Relaxed structures: Fm-3m Al(111) on Pm-3m Ni3Si(111)

3 cells of Al(111) on 1 of Ni3Si(111), with [11-2] along [10-1]; the film is strained by +0.4% and +0.4% in the plane and −0.1% along its normal. The learned potential PET-MAD placed the film on the substrate, for up to three pairs of terminations. DFT then relaxed up to 6 Å on each side of the interface, with the rest of the substrate held and the rest of the film rigid, and the same atoms of each slab alone.

The interface (Al18Ni18Si6), relaxed in r2SCAN+rVV10:
42
Lattice="4.8902 0 0 -2.4451 4.235 0 0 0 38.4" pbc="T T F"
Ni 0.002 1.432 7.45
Ni 1.215 3.525 7.448
Si 2.444 1.417 7.459
Ni -1.203 3.525 7.455
Ni 1.216 0.71 9.433
Ni 3.663 0.707 9.429
Si 0.004 2.826 9.395
Ni 2.444 2.828 9.432
Si 0.001 0.002 11.414
Ni -1.222 2.117 11.405
Ni 1.22 2.121 11.407
Ni -0.002 4.234 11.405
Si 2.441 1.417 13.335
Ni 0.025 1.425 13.417
Ni -1.222 3.519 13.421
Ni 1.217 3.553 13.403
Ni 1.253 0.681 15.413
Ni 3.657 0.765 15.375
Si 0.028 2.839 15.449
Ni 2.399 2.797 15.38
Si 2.387 4.227 17.134
Ni -1.194 2.272 17.471
Ni 2.557 0.076 17.555
Ni 1.235 2.035 17.565
Al 0.37 3.029 19.547
Al 0.487 0.282 19.561
Al 2.809 1.623 19.559
Al -0.42 1.649 21.834
Al 2.027 3.066 21.822
Al 2.033 0.238 21.856
Al 3.643 0.214 24.164
Al 1.198 1.625 24.164
Al -1.247 3.037 24.164
Al 0.383 0.214 26.458
Al 2.828 1.625 26.458
Al 0.383 3.037 26.458
Al 2.018 0.209 28.747
Al -0.427 1.621 28.747
Al 2.018 3.033 28.747
Al 3.649 0.203 31.061
Al 1.204 1.615 31.061
Al -1.241 3.027 31.061

The strained slab of Fm-3m Al(111) alone (Al18), relaxed in r2SCAN+rVV10:
18
Lattice="4.8902 0 0 -2.4451 4.235 0 0 0 25.6" pbc="T T F"
Al 0.442 0.294 6.975
Al 2.887 1.705 6.975
Al 0.442 3.117 6.975
Al 2.061 0.276 9.314
Al -0.384 1.687 9.314
Al 2.061 3.099 9.314
Al 3.694 0.281 11.653
Al 1.249 1.693 11.653
Al -1.196 3.105 11.653
Al 0.434 0.281 13.947
Al 2.879 1.693 13.947
Al 0.434 3.105 13.947
Al 2.069 0.277 16.237
Al -0.376 1.689 16.237
Al 2.069 3.1 16.237
Al 3.701 0.271 18.55
Al 1.256 1.683 18.55
Al -1.189 3.095 18.55
